Relaxed structures from a DFT study of the gas-phase ligand exchange Rh(CH2CHCH2)3 + AlI3 → Rh(CH2CHCH2)2I + Al(CH2CHCH2)I2

They can include metastable forms and fragments. Learned potentials proposed many of the starting structures.

A free molecule (6 C, 10 H, 1 I and 1 Rh atoms, singlet), relaxed in ωB97X-D3(BJ):
18
pbc="F F F"
Rh 0.429 -0.321 0.107
C 0.335 -1.485 -1.741
H 1.155 -1.363 -2.452
H 0.177 -2.5 -1.367
C -0.704 -0.544 -1.687
H -0.701 0.34 -2.331
C -1.541 -0.606 -0.533
H -1.82 -1.583 -0.122
H -2.278 0.187 -0.372
C 0.912 0.554 2.051
H 1.928 0.925 1.889
H 0.772 -0.076 2.933
C -0.18 1.21 1.464
H -1.193 1.083 1.857
C 0.037 1.734 0.156
H 1.001 2.197 -0.087
H -0.817 2.133 -0.401
I 2.489 -1.884 0.637

The products' complex (1 Al, 9 C, 15 H, 3 I and 1 Rh atoms, singlet), relaxed in ωB97X-D3(BJ):
29
pbc="F F F"
Rh -0.056 1.554 0.22
C 1.337 2.903 -0.629
H 2.112 2.303 -1.114
H 1.72 3.728 -0.02
C 0.075 3.079 -1.276
H -0.532 3.962 -1.054
C -0.518 1.977 -1.904
H 0.089 1.231 -2.422
H -1.567 2.036 -2.201
C -0.949 -3.383 -1.061
H -1.708 -4.043 -0.609
H -1.377 -2.934 -1.971
C 0.319 -4.126 -1.353
H 0.955 -3.696 -2.139
C 0.768 -5.203 -0.697
H 1.733 -5.656 -0.941
H 0.185 -5.666 0.107
C -0.964 2.946 1.53
H -1.019 3.999 1.237
H -1.917 2.51 1.842
C 0.248 2.478 2.128
H 1.127 3.128 2.161
C 0.393 1.104 2.346
H -0.458 0.487 2.639
H 1.378 0.697 2.587
Al -0.517 -1.997 0.243
I -2.246 -0.084 0.307
I 1.489 -0.582 -0.526
I -0.097 -2.751 2.572

An intermediate (1 Al, 9 C, 15 H, 3 I and 1 Rh atoms, singlet), relaxed in ωB97X-D3(BJ):
29
pbc="F F F"
Rh 0.511 -0.327 -0.354
C -1.955 0.853 1.744
H -2.412 1.81 1.446
H -2.652 0.378 2.457
C -1.828 -0.056 0.569
H -2.307 0.255 -0.367
C -1.368 -1.346 0.623
H -1.647 -2.052 -0.16
H -1.038 -1.774 1.574
C -0.09 -1.136 -2.224
H -1.08 -1.578 -2.082
H -0.001 -0.521 -3.126
C 1.08 -1.824 -1.783
H 2.032 -1.617 -2.28
C 1.11 -2.463 -0.533
H 2.082 -2.756 -0.129
H 0.259 -3.03 -0.157
C -0.127 1.762 -0.975
H -0.8 2.357 -0.353
H -0.451 1.562 -1.998
C 1.22 1.71 -0.616
H 1.526 2.191 0.318
C 2.086 0.772 -1.251
H 2.008 0.641 -2.335
H 3.094 0.647 -0.843
Al -0.395 1.303 2.884
I 0.33 3.677 2.548
I -0.75 0.768 5.289
I 1.564 -0.206 2.111

The reactants' complex (1 Al, 9 C, 15 H, 3 I and 1 Rh atoms, singlet), relaxed in ωB97X-D3(BJ):
29
pbc="F F F"
Rh 0.179 0.022 -0.638
C 1.025 1.249 1.039
H 1.696 0.561 1.551
H 1.429 2.237 0.8
C -0.358 1.111 1.151
H -0.995 1.99 1.01
C -1.045 -0.138 1.44
H -2.102 -0.178 1.157
H -0.487 -1.079 1.288
C -0.053 -1.821 -1.744
H -0.696 -2.419 -1.088
H -0.355 -1.798 -2.795
C 1.315 -1.65 -1.427
H 2.019 -1.367 -2.216
C 1.695 -1.488 -0.082
H 2.713 -1.162 0.144
H 1.215 -2.073 0.709
C -1.506 0.882 -1.806
H -2.405 1.185 -1.262
H -1.654 0.156 -2.607
C -0.385 1.72 -1.796
H -0.397 2.651 -1.22
C 0.862 1.178 -2.245
H 0.868 0.552 -3.145
H 1.771 1.768 -2.092
Al -1.088 -0.427 3.484
I -2.683 -2.313 3.791
I 1.252 -1.07 4.102
I -1.829 1.722 4.497
